Relaxed structures from a DFT study of these cases:
- solid Ga(C8H14NO)(NMe2)2 (C8H14NO has SMILES CC([O-])=CC(C)=NC(C)C); molecular crystal, 4 formula units per primitive cell
- gaseous Ga(C8H14NO)(NMe2)2 (C8H14NO has SMILES CC([O-])=CC(C)=NC(C)C); 4 formula units per primitive cell

They can include metastable forms, forms that only their symmetry keeps from distorting, and reference structures, such as a clean host or a free molecule. Many lattices were held, and may come from another functional.

The crystal (GaC12H26N3O), relaxed in rev-vdW-DF2 with the lattice free:
{"group": "P2_1/c", "cell": {"a": 7.732, "b": 14.549, "c": 14.121, "beta": 113.13}, "sites": [["C", "4e", 0.021, 0.1508, 0.4562], ["C", "4e", 0.0707, 0.0102, 0.8755], ["C", "4e", 0.1308, 0.1045, 0.6328], ["C", "4e", 0.2019, 0.0841, 0.9376], ["C", "4e", 0.2095, 0.7364, 0.812], ["C", "4e", 0.2804, 0.1713, 0.2888], ["C", "4e", 0.3344, 0.6751, 0.561], ["C", "4e", 0.3599, 0.6994, 0.912], ["C", "4e", 0.372, 0.0991, 0.9288], ["C", "4e", 0.4439, 0.6102, 0.8919], ["C", "4e", 0.4934, 0.6697, 0.5246], ["C", "4e", 0.4946, 0.0904, 0.2347], ["Ga", "4e", 0.2843, 0.2242, 0.0923], ["H", "4e", 0.0047, 0.209, 0.4035], ["H", "4e", 0.0088, 0.576, 0.8773], ["H", "4e", 0.0377, 0.538, 0.4264], ["H", "4e", 0.064, 0.5418, 0.675], ["H", "4e", 0.0994, 0.6844, 0.7767], ["H", "4e", 0.1005, 0.0954, 0.436], ["H", "4e", 0.1214, 0.6225, 0.0603], ["H", "4e", 0.1285, 0.5279, 0.3273], ["H", "4e", 0.1418, 0.7015, 0.3262], ["H", "4e", 0.1717, 0.1162, 0.2651], ["H", "4e", 0.1975, 0.6932, 0.5007], ["H", "4e", 0.2021, 0.1264, 0.7136], ["H", "4e", 0.2089, 0.2371, 0.287], ["H", "4e", 0.2119, 0.0457, 0.6202], ["H", "4e", 0.2746, 0.7466, 0.2574], ["H", "4e", 0.2947, 0.6842, 0.9671], ["H", "4e", 0.3199, 0.6091, 0.5952], ["H", "4e", 0.3346, 0.5564, 0.8673], ["H", "4e", 0.3704, 0.7277, 0.6226], ["H", "4e", 0.373, 0.1571, 0.3702], ["H", "4e", 0.402, 0.0288, 0.2081], ["H", "4e", 0.4054, 0.053, 0.8776], ["H", "4e", 0.4108, 0.5772, 0.1839], ["H", "4e", 0.4175, 0.5941, 0.3106], ["H", "4e", 0.4387, 0.0855, 0.5387], ["H", "4e", 0.4947, 0.6187, 0.8296], ["N", "4e", 0.1097, 0.1802, 0.5627], ["N", "4e", 0.3909, 0.1754, 0.226], ["N", "4e", 0.4921, 0.23, 0.0425], ["O", "4e", 0.1387, 0.1317, 0.9959]]}

A free molecule (12 C, 1 Ga, 26 H, 3 N and 1 O atoms), relaxed in rev-vdW-DF2:
43
pbc="F F F"
H 2.125 2.958 -1.1
H 2.01 3.537 2.273
H 3.1 3.696 0.858
H 3.331 2.38 2.055
H 0.918 0.987 -3.605
H 1.462 2.607 -3.104
H -0.273 2.247 -3.234
H 2.94 -1.553 0.924
H 2.151 -1.231 -0.647
H 2.375 -2.91 -0.089
H -0.185 -2.58 2.581
H 1.571 -2.364 2.811
H 0.96 -3.725 1.831
H -3.494 -0.989 1.259
H -3.07 -1.054 2.989
H -2.182 -2.064 1.816
H -3.037 1.503 1.172
H -1.476 2.078 1.842
H -2.726 1.42 2.927
H -2.05 -1.553 -0.66
H -2.845 -1.232 -2.216
H -2.75 0.058 -0.984
H 0.855 -1.255 -3.031
H -0.696 -2.079 -3.344
H 0.104 -2.248 -1.752
H -1.125 0.324 -2.896
O 1.02 1.218 1.503
C 1.531 2.181 -0.622
C 1.66 2.069 0.759
C 0.692 1.418 -1.48
N 0.815 -1.845 0.87
N -1.662 -0.019 1.802
N -0.072 0.412 -1.072
C 2.585 2.984 1.514
C 0.705 1.833 -2.936
C 2.123 -1.881 0.241
C 0.788 -2.657 2.075
C -2.637 -1.072 1.967
C -2.247 1.298 1.934
C -2.21 -0.787 -1.435
C -0.104 -1.552 -2.579
C -0.886 -0.342 -2.053
Ga -0.092 -0.216 0.837

A free molecule (12 C, 1 Ga, 26 H, 3 N and 1 O atoms), relaxed in rev-vdW-DF2:
43
pbc="F F F"
H 2.678 2.56 -0.866
H 3.608 3.074 1.183
H 3.518 1.718 2.353
H 2.395 3.077 2.504
H 1.209 1.156 -3.534
H 1.876 2.663 -2.861
H 0.119 2.472 -3.056
H 1.911 -1.561 -1.116
H 2.066 -3.253 -0.572
H 2.963 -1.962 0.274
H 0.08 -2.653 2.504
H 1.865 -2.642 2.431
H 0.945 -3.917 1.585
H -2.067 -2.346 1.292
H -3.452 -1.243 1.035
H -2.909 -1.625 2.69
H -3.063 1.258 1.536
H -1.431 1.722 2.11
H -2.529 0.81 3.177
H -2.636 0.696 -0.716
H -3.061 0.708 -2.453
H -2.057 2.015 -1.766
H -0.4 -1.981 -2.179
H -2.056 -1.634 -2.754
H -1.709 -1.691 -1.011
H -0.671 0.352 -3.051
O 1.092 0.977 1.588
C 1.926 1.885 -0.46
C 1.93 1.716 0.922
C 0.973 1.378 -1.386
N 0.85 -2.021 0.646
N -1.618 -0.318 1.633
N 0.057 0.471 -1.073
C 2.93 2.448 1.775
C 1.049 1.948 -2.786
C 1.993 -2.201 -0.224
C 0.939 -2.837 1.842
C -2.545 -1.424 1.66
C -2.181 0.917 2.128
C -2.267 0.936 -1.725
C -1.305 -1.387 -1.988
C -1.01 0.112 -2.031
Ga -0.004 -0.374 0.738
